Relaxed surfaces of GeO2 (Pbcn)

Miller indices refer to the conventional cell with roughly a = 4.3 Å, b = 5.3 Å, c = 4.8 Å. A slab's termination, or an adsorbate's site, needn't be the most stable one. Unless it was free, the lattice is the bulk crystal's, which may come from another functional.

A (111) slab (16 Ge and 32 O atoms), relaxed in PBEsol:
48
Lattice="6.4547 0 0 2.899 6.2352 0 0 0 24.4864" pbc="T T F"
O 2.981 5.612 6.978
O 6.828 5.34 7.234
O 4.901 3.544 7.314
O 2.065 3.15 7.803
Ge 5.204 0.19 7.926
Ge 6.593 3.688 7.886
O 6.607 1.713 7.98
Ge 3.566 4.388 8.147
Ge 1.918 1.387 8.487
O 3.84 1.359 8.624
O 4.738 5.829 8.94
O 8.642 5.506 9.379
O 6.52 3.935 9.727
O 3.963 3.723 9.963
O 1.943 1.957 10.231
Ge 3.826 1.973 10.569
Ge 5.208 5.083 10.596
O 5.655 1.589 10.7
O 3.705 0.082 10.96
Ge 8.451 5.915 11.133
Ge 6.986 2.834 11.154
O 3.852 5.964 11.526
O 8.294 4.145 11.715
O 5.708 3.954 12.05
O 3.645 2.281 12.436
O 1.06 2.09 12.771
O 5.502 0.272 12.961
Ge 2.368 3.402 13.332
Ge 0.903 0.32 13.353
O 5.649 6.153 13.526
O 3.699 4.646 13.787
Ge 4.146 1.152 13.89
Ge 5.528 4.262 13.918
O 7.411 4.278 14.256
O 5.391 2.512 14.523
O 2.834 2.3 14.759
O 0.711 0.729 15.107
O 4.615 0.406 15.546
O 5.514 4.876 15.863
Ge 7.436 4.848 15.999
Ge 5.788 1.848 16.339
O 2.747 4.522 16.506
Ge 2.76 2.547 16.6
Ge 4.15 6.045 16.56
O 7.289 3.086 16.684
O 4.453 2.691 17.172
O 2.526 0.895 17.252
O 6.373 0.623 17.509

A (021) slab (20 Ge and 40 O atoms), relaxed in PBEsol:
60
Lattice="4.3258 0 0 0 10.9715 0 0 0 24.8925" pbc="T T F"
O 1.001 0.312 6.848
O 1.161 5.798 6.848
O 1.613 3.064 6.86
O 0.55 8.55 6.86
Ge 2.16 4.575 7.739
Ge 0.003 10.061 7.739
Ge 1.83 1.578 7.809
Ge 0.333 7.064 7.809
O 3.447 3.48 8.409
O 3.042 8.966 8.409
O 3.252 0.633 8.454
O 3.237 6.118 8.454
O 0.989 1.979 9.402
O 1.269 4.8 9.35
O 1.173 7.464 9.402
O 0.894 10.286 9.35
Ge 0.002 3.545 9.958
Ge 2.16 9.03 9.958
Ge 4.26 0.649 10.262
Ge 2.229 6.135 10.262
O 3.287 2.143 10.803
O 3.202 7.629 10.803
O 3.352 4.828 10.936
O 3.137 10.314 10.936
O 0.993 3.539 11.626
O 1.17 9.025 11.626
O 1.137 0.749 11.739
O 1.026 6.235 11.739
Ge 2.162 2.236 12.296
Ge 0.001 7.722 12.296
Ge 4.325 4.829 12.597
Ge 2.164 10.315 12.597
O 3.189 0.831 13.154
O 3.3 6.316 13.154
O 3.156 3.526 13.267
O 3.333 9.012 13.267
O 1.189 2.237 13.956
O 0.974 7.723 13.956
O 1.124 4.923 14.09
O 1.039 10.408 14.09
Ge 0.066 0.93 14.63
Ge 2.097 6.416 14.63
Ge 2.165 3.521 14.935
Ge 4.323 9.007 14.935
O 3.432 2.266 15.542
O 3.152 5.087 15.49
O 3.056 7.751 15.542
O 3.336 10.573 15.49
O 1.074 0.947 16.439
O 1.089 6.433 16.439
O 1.284 3.585 16.484
O 0.879 9.071 16.484
Ge 2.496 0.002 17.083
Ge 3.993 5.488 17.083
Ge 4.323 2.49 17.154
Ge 2.166 7.976 17.154
O 3.324 1.268 18.045
O 3.776 4.001 18.033
O 3.164 6.754 18.045
O 2.712 9.487 18.033

A (230) slab (32 Ge and 64 O atoms), relaxed in PBEsol:
96
Lattice="4.7907 0 0 0 16.8134 0 0 0 24.9698" pbc="T T F"
O 0.701 15.963 6.856
O 2.113 7.048 7.223
O 1.529 2.078 7.272
O 2.508 4.362 7.344
O 4.246 13.196 7.357
Ge 0.55 14.486 7.748
Ge 1.443 0.475 7.872
Ge 3.296 5.869 7.857
O 0.182 10.463 7.998
O 4.364 7.828 8.086
O 2.983 16.471 8.123
O 0.221 5.448 8.223
Ge 1.163 3.616 8.27
Ge 3.664 9.415 8.598
O 2.665 11.203 8.73
O 1.998 13.893 8.658
O 4.375 2.908 8.75
Ge 1.129 7.193 8.762
Ge 3.556 12.745 9.012
O 1.994 8.902 9.133
O 0.431 0.413 9.386
O 4.534 14.703 9.446
O 2.652 6.238 9.536
Ge 1.129 10.597 9.582
Ge 3.589 16.374 9.811
O 0.369 12.309 9.903
O 2.005 3.705 9.956
O 2.751 1.199 10.246
O 4.388 9.653 10.268
Ge 3.638 2.87 10.371
Ge 1.278 13.958 10.475
O 0.339 7.095 10.612
O 2.046 15.658 10.637
O 2.857 13.061 10.804
O 4.422 4.545 10.916
Ge 3.575 6.196 11.128
Ge 1.204 0.558 11.152
O 0.37 2.215 11.324
O 2.013 10.494 11.336
O 4.412 16.413 11.538
O 2.754 7.89 11.638
Ge 1.206 3.896 11.724
Ge 3.567 9.562 11.912
O 2.006 5.576 11.995
O 0.39 13.879 12.078
O 2.779 2.982 12.172
O 4.414 11.28 12.302
Ge 1.162 7.276 12.374
Ge 3.629 12.936 12.596
O 0.377 8.931 12.667
O 2.011 0.417 12.798
O 4.401 6.333 12.892
O 2.785 14.635 12.975
Ge 1.224 10.65 13.058
Ge 3.585 16.316 13.245
O 2.036 12.322 13.332
O 0.379 3.799 13.432
O 4.42 1.183 13.646
O 2.777 9.718 13.634
Ge 3.587 2.841 13.818
Ge 1.216 14.016 13.842
O 0.368 15.667 14.054
O 1.934 7.15 14.166
O 2.745 4.553 14.332
O 4.452 13.117 14.358
Ge 3.512 6.254 14.495
Ge 1.153 0.529 14.599
O 2.039 2.2 14.724
O 0.402 10.559 14.702
O 2.786 16.507 15.014
O 4.421 7.903 15.067
Ge 1.202 3.838 15.158
Ge 3.662 9.615 15.387
O 2.138 13.974 15.433
O 0.257 5.509 15.523
O 4.36 2.985 15.584
O 2.797 11.31 15.837
Ge 1.235 7.467 15.957
O 0.416 0.49 16.219
O 2.125 9.009 16.24
Ge 3.662 13.019 16.208
O 2.792 6.319 16.312
Ge 1.127 10.796 16.372
O 4.57 14.764 16.747
Ge 3.628 16.596 16.7
O 1.808 3.741 16.847
O 0.427 12.384 16.884
O 4.609 9.749 16.971
Ge 3.348 2.924 17.098
Ge 1.495 14.343 17.113
Ge 4.241 5.726 17.222
O 0.545 7.016 17.612
O 2.283 15.849 17.626
O 3.262 1.32 17.698
O 2.678 13.164 17.747
O 4.089 4.248 18.114

A (001) slab (12 Ge and 24 O atoms), relaxed in PBEsol:
36
Lattice="4.3258 0 0 0 5.345 0 0 0 27.5182" pbc="T T F"
O 2.903 0.862 6.769
O 3.586 3.534 6.769
Ge 2.667 2.311 7.713
Ge 3.822 4.984 7.713
O 0.8 0.597 8.446
O 1.363 3.269 8.446
O 3.346 2.189 9.401
O 3.143 4.861 9.401
Ge 0.046 0.818 10.151
Ge 2.117 3.49 10.151
O 1.211 2.02 10.956
O 0.952 4.692 10.956
O 3.34 0.608 11.747
O 3.149 3.28 11.747
Ge 2.189 1.824 12.566
Ge 4.299 4.497 12.566
O 1.016 0.591 13.37
O 1.147 3.264 13.37
O 3.179 2.081 14.148
O 3.31 4.754 14.148
Ge 0.027 0.848 14.952
Ge 2.136 3.521 14.952
O 1.177 2.065 15.771
O 0.986 4.737 15.771
O 3.374 0.653 16.562
O 3.115 3.325 16.562
Ge 2.209 1.855 17.367
Ge 4.28 4.527 17.367
O 1.183 0.484 18.118
O 0.98 3.156 18.118
O 2.963 2.076 19.073
O 3.526 4.748 19.073
Ge 0.504 0.361 19.806
Ge 1.659 3.034 19.806
O 0.74 1.811 20.749
O 1.423 4.483 20.749

A (201) slab (24 Ge and 48 O atoms), relaxed in PBEsol:
72
Lattice="5.345 0 0 0 10.5127 0 0 0 25.9013" pbc="T T F"
O 2.443 1.309 6.857
O 0.124 6.241 7.086
O 0.683 9.475 7.404
Ge 3.209 2.561 7.856
O 4.604 3.716 7.937
Ge 0.616 7.805 7.864
O 3.268 9.442 7.984
O 1.918 3.697 8.122
Ge 1.936 0.117 8.198
Ge 4.609 5.512 8.562
O 2.009 7.284 8.911
O 4.606 7.39 8.991
O 0.578 1.402 9.064
O 3.255 1.357 9.2
Ge 0.879 3.212 9.474
Ge 3.379 8.645 9.571
O 0.591 5.11 9.742
O 3.288 5.203 9.871
O 1.946 9.688 10.083
O 4.721 9.756 10.25
Ge 4.545 1.07 10.455
Ge 1.823 6.348 10.515
O 4.751 2.962 10.636
O 2.078 3.011 10.891
O 3.199 7.532 11.121
O 0.577 7.559 11.231
Ge 3.537 4.166 11.451
Ge 0.814 9.43 11.491
O 0.599 0.793 11.723
O 3.287 0.812 11.881
O 2.078 5.314 12.035
O 4.75 5.394 12.172
Ge 1.856 1.973 12.449
Ge 4.484 7.241 12.453
O 4.733 9.084 12.758
O 2.029 9.161 12.905
O 3.316 3.132 12.996
O 0.612 3.208 13.143
Ge 0.861 5.052 13.449
Ge 3.489 10.32 13.452
O 0.595 6.899 13.729
O 3.267 6.979 13.866
O 2.058 0.968 14.021
O 4.746 0.987 14.179
Ge 4.531 2.863 14.411
Ge 1.808 8.127 14.451
O 4.768 4.734 14.67
O 2.147 4.761 14.78
O 3.267 9.281 15.01
O 0.594 9.33 15.266
Ge 0.8 0.71 15.447
Ge 3.522 5.944 15.386
O 0.624 2.536 15.651
O 3.399 2.604 15.819
O 2.057 7.09 16.03
O 4.754 7.182 16.159
Ge 1.966 3.647 16.331
Ge 4.466 9.081 16.427
O 2.09 0.423 16.701
O 4.767 0.378 16.837
O 0.739 4.903 16.91
O 3.336 5.008 16.991
Ge 0.736 6.781 17.339
Ge 3.409 1.663 17.703
O 3.427 8.595 17.78
O 2.077 2.85 17.917
Ge 4.729 4.488 18.037
O 0.742 8.576 17.964
Ge 2.136 9.732 18.046
O 4.662 2.818 18.498
O 5.221 6.052 18.816
O 2.902 0.471 19.044

A (011) slab (12 Ge and 24 O atoms), relaxed in PBEsol:
36
Lattice="4.3258 0 0 0 7.1778 0 0 0 24.1783" pbc="T T F"
O 1.622 0.514 6.775
O 3.245 4.831 7.309
O 0.879 3.141 7.565
Ge 2.331 6.261 7.634
Ge 1.925 1.803 8.032
O 3.358 0.324 8.417
O 0.968 5.779 8.721
Ge 4.263 4.132 8.773
O 3.106 2.715 9.172
O 1.162 1.226 9.604
Ge 4.306 6.965 9.872
O 3.282 5.374 10.029
O 1.116 3.762 10.429
Ge 2.146 2.193 10.873
O 3.297 0.731 11.136
Ge 2.115 4.975 11.442
O 0.974 6.47 11.368
O 3.162 3.397 11.851
O 0.999 1.791 12.328
Ge 4.278 0.212 12.736
O 3.137 5.896 12.81
O 1.135 4.457 13.043
Ge 4.309 2.994 13.305
O 3.279 1.426 13.749
O 1.119 6.992 14.15
Ge 2.143 5.401 14.306
O 3.325 3.962 14.574
O 0.943 2.473 15.006
Ge 2.101 1.055 15.405
O 3.131 6.586 15.457
O 1.196 4.864 15.761
Ge 4.088 3.385 16.146
Ge 0.168 6.105 16.544
O 3.042 2.046 16.614
O 1.082 0.357 16.87
O 3.785 4.674 17.403

A (110) slab (16 Ge and 32 O atoms), relaxed in PBEsol:
48
Lattice="4.7907 0 0 0 6.8762 0 0 0 26.3047" pbc="T T F"
O 0.272 0.107 6.963
O 2.124 3.545 6.963
O 2.752 1.036 7.615
O 4.434 4.474 7.615
Ge 3.485 2.758 7.776
Ge 3.701 6.196 7.776
O 0.341 2.302 8.437
O 2.054 5.74 8.437
Ge 1.174 0.608 8.516
Ge 1.222 4.046 8.516
O 2.748 3.238 9.374
O 4.438 6.676 9.374
O 2.008 0.848 10.266
O 0.387 4.286 10.266
Ge 3.572 0.059 10.993
Ge 3.614 3.498 10.993
O 4.412 1.808 11.07
O 2.774 5.247 11.07
O 2.016 3.047 11.896
O 0.379 6.485 11.896
Ge 1.199 1.364 11.969
Ge 1.196 4.802 11.969
O 2.761 0.554 12.64
O 4.425 3.992 12.64
O 0.366 1.597 13.665
O 2.03 5.035 13.665
Ge 3.594 0.786 14.335
Ge 3.592 4.224 14.335
O 2.775 2.541 14.408
O 4.411 5.979 14.408
O 2.017 0.342 15.235
O 0.379 3.78 15.235
Ge 1.177 2.091 15.312
Ge 1.219 5.529 15.312
O 4.404 1.302 16.039
O 2.782 4.74 16.039
O 2.043 2.351 16.93
O 0.352 5.789 16.93
Ge 3.569 1.542 17.789
Ge 3.617 4.98 17.789
O 4.449 3.286 17.868
O 2.737 6.724 17.868
Ge 1.306 2.83 18.528
Ge 1.089 6.268 18.528
O 0.357 1.114 18.69
O 2.039 4.552 18.69
O 2.667 2.043 19.341
O 4.519 5.482 19.341

A (211) slab (24 Ge and 48 O atoms), relaxed in PBEsol:
72
Lattice="7.1778 0 0 -0.7828 8.3439 0 0 0 24.7461" pbc="T T F"
O 5.634 0.109 6.763
O 5.515 3.497 6.808
Ge 5.636 1.768 7.374
O 2.55 7.2 7.408
O 0.006 6.268 7.48
O 2.841 2.759 7.631
Ge 6.225 4.866 7.795
O 4.548 5.619 7.885
O -0.037 2.003 8.176
Ge 3.334 4.321 8.214
Ge 4.074 7.636 8.288
O 4.498 1.123 8.686
Ge 1.338 6.922 8.691
O 1.814 4.999 8.803
O 1.795 0.424 9.01
Ge 2.971 1.843 9.362
O 6.565 4.207 9.419
O 5.677 7.887 9.453
O 4.005 3.512 9.687
Ge 0.187 1.22 9.754
O 3.016 7.085 9.819
O 1.447 2.65 10.134
O 0.488 6.322 10.319
Ge 1.037 4.456 10.437
O 5.919 2.026 10.743
Ge 5.392 3.87 10.857
O 4.987 5.696 10.895
O 3.382 1.214 11.147
Ge 6.193 7.11 11.159
O 0.689 0.409 11.389
O 2.498 4.87 11.476
Ge 3.365 6.544 11.539
O -0.173 4.12 11.824
O 4.608 7.914 11.903
Ge 5.007 1.373 12.231
O 4.49 3.262 12.342
O 1.905 7.325 12.404
Ge 2.171 0.869 12.515
O 1.787 2.672 12.843
O 6.568 6.466 12.922
Ge 3.03 4.042 13.207
O 3.897 5.717 13.27
O 6.488 1.834 13.357
O 3.796 1.029 13.599
Ge 0.202 3.477 13.587
O 1.408 4.891 13.851
Ge 1.003 6.716 13.889
O 1.259 0.216 14.003
Ge 5.358 6.13 14.309
O 5.907 4.265 14.427
O 4.948 7.936 14.612
O 3.379 3.501 14.927
Ge 6.991 1.022 14.992
O 2.39 7.075 15.059
O 0.718 2.7 15.293
O -0.17 6.38 15.327
Ge 4.206 0.399 15.384
O 5.383 1.819 15.736
O 4.581 5.587 15.943
O 2.68 1.119 16.06
Ge 5.057 3.664 16.055
Ge 2.321 2.951 16.458
Ge 3.061 6.265 16.532
O 0.037 0.24 16.57
O 1.847 4.968 16.861
Ge 0.17 5.72 16.951
O 3.554 7.827 17.115
O 3.845 3.386 17.338
O 6.389 4.319 17.266
Ge 1.542 0.475 17.372
O 0.88 7.089 17.938
O 1.544 2.133 17.983
